Relaxed structures: P63/mmc Tc(0001) on Fm-3m Cu(111)

7 cells of Tc(0001) on 9 of Cu(111), with [1-540] along [10-1]; the film is strained by +4.7% and +4.7% in the plane and −2.8% along its normal. The learned potential PET-MAD placed the film on the substrate, for up to three pairs of terminations. DFT then relaxed up to 6 Å on each side of the interface, with the rest of the substrate held and the rest of the film rigid, and the same atoms of each slab alone.

The interface (Cu54Tc42), relaxed in r2SCAN+rVV10:
96
Lattice="7.5718 0 0 -3.7859 6.5574 0 0 0 36" pbc="T T F"
Cu 1.262 0.724 6.575
Cu 3.786 0.724 6.575
Cu 6.31 0.724 6.575
Cu 0.001 2.909 6.575
Cu 2.524 2.909 6.575
Cu 5.048 2.909 6.575
Cu -1.261 5.095 6.575
Cu 1.262 5.095 6.575
Cu 3.786 5.095 6.575
Cu 0 1.452 8.602
Cu 2.524 1.452 8.602
Cu 5.048 1.452 8.602
Cu -1.262 3.638 8.602
Cu 1.262 3.638 8.602
Cu 3.786 3.638 8.602
Cu -2.524 5.824 8.602
Cu 0 5.824 8.602
Cu 2.524 5.824 8.602
Cu 0.005 0.002 10.635
Cu 2.529 0.002 10.635
Cu 5.053 0.002 10.635
Cu -1.257 2.188 10.635
Cu 1.267 2.188 10.635
Cu 3.791 2.188 10.635
Cu -2.519 4.374 10.635
Cu 0.005 4.374 10.635
Cu 2.529 4.374 10.635
Cu 1.269 0.733 12.695
Cu 3.788 0.733 12.683
Cu 6.321 0.724 12.693
Cu 0.002 2.911 12.693
Cu 2.524 2.926 12.685
Cu 5.046 2.902 12.684
Cu -1.256 5.093 12.684
Cu 1.275 5.102 12.683
Cu 3.807 5.098 12.685
Cu 2.525 1.513 14.733
Cu -1.308 3.614 14.733
Cu 3.788 3.641 14.741
Cu 0.002 5.832 14.703
Cu 2.576 5.799 14.733
Cu 5.058 1.42 14.752
Cu 0.002 1.454 14.768
Cu 1.226 3.655 14.75
Cu -2.491 5.852 14.753
Cu 2.645 0.165 16.75
Cu -0.202 4.4 16.745
Cu 1.344 6.372 16.744
Cu 0.052 0.018 16.85
Cu 3.915 2.205 16.804
Cu 2.476 4.249 16.801
Cu 4.967 4.47 16.802
Cu 6.304 2.13 16.852
Cu 1.214 2.219 16.852
Tc 4.825 0.645 19.047
Tc 2.678 2.383 19.034
Tc 5.413 3.301 19.037
Tc 0.678 4.222 19.043
Tc 3.255 5.216 19.032
Tc -1.727 6.022 19.041
Tc -0.001 1.447 19.087
Tc 3.226 0.802 21.03
Tc 3.785 3.635 21.041
Tc -1.06 4.565 21.032
Tc 1.614 5.528 21.034
Tc 5.95 1.763 21.06
Tc 1.085 2.697 21.059
Tc -3.25 6.439 21.059
Tc 4.855 0.506 23.25
Tc -0.012 1.439 23.257
Tc 2.707 2.376 23.251
Tc 5.389 3.321 23.253
Tc 0.532 4.244 23.253
Tc 3.229 5.18 23.251
Tc -1.637 6.119 23.253
Tc 3.246 0.83 25.289
Tc 5.95 1.767 25.289
Tc 1.083 2.704 25.289
Tc 3.787 3.64 25.289
Tc -1.081 4.577 25.289
Tc 1.624 5.514 25.289
Tc -3.244 6.451 25.289
Tc 4.872 0.523 27.432
Tc 0.004 1.46 27.432
Tc 2.709 2.397 27.432
Tc 5.413 3.333 27.432
Tc 0.545 4.27 27.432
Tc 3.249 5.207 27.432
Tc -1.618 6.144 27.432
Tc 3.252 0.834 29.421
Tc 5.956 1.771 29.421
Tc 1.089 2.708 29.421
Tc 3.793 3.644 29.421
Tc -1.075 4.581 29.421
Tc 1.63 5.518 29.421
Tc -3.238 6.455 29.421

The strained slab of P63/mmc Tc(0001) alone (Tc42), relaxed in r2SCAN+rVV10:
42
Lattice="7.5718 0 0 -3.7859 6.5574 0 0 0 24" pbc="T T F"
Tc 4.856 0.496 6.82
Tc -0.011 1.433 6.82
Tc 2.693 2.369 6.82
Tc 5.397 3.306 6.82
Tc 0.529 4.243 6.82
Tc 3.234 5.179 6.82
Tc -1.634 6.116 6.82
Tc 3.241 0.813 8.784
Tc 5.945 1.75 8.784
Tc 1.077 2.687 8.784
Tc 3.781 3.623 8.784
Tc -1.086 4.56 8.784
Tc 1.618 5.497 8.784
Tc -3.249 6.434 8.784
Tc 4.843 0.48 11.02
Tc -0.024 1.417 11.02
Tc 2.68 2.354 11.02
Tc 5.384 3.29 11.02
Tc 0.516 4.227 11.02
Tc 3.221 5.164 11.02
Tc -1.647 6.101 11.02
Tc 3.234 0.811 13.046
Tc 5.938 1.748 13.046
Tc 1.07 2.685 13.046
Tc 3.775 3.622 13.046
Tc -1.093 4.559 13.046
Tc 1.611 5.495 13.046
Tc -3.256 6.432 13.046
Tc 4.86 0.505 15.189
Tc -0.008 1.441 15.189
Tc 2.696 2.378 15.189
Tc 5.4 3.315 15.189
Tc 0.533 4.252 15.189
Tc 3.237 5.188 15.189
Tc -1.631 6.125 15.189
Tc 3.24 0.816 17.178
Tc 5.944 1.752 17.178
Tc 1.076 2.689 17.178
Tc 3.78 3.626 17.178
Tc -1.087 4.563 17.178
Tc 1.617 5.499 17.178
Tc -3.25 6.436 17.178
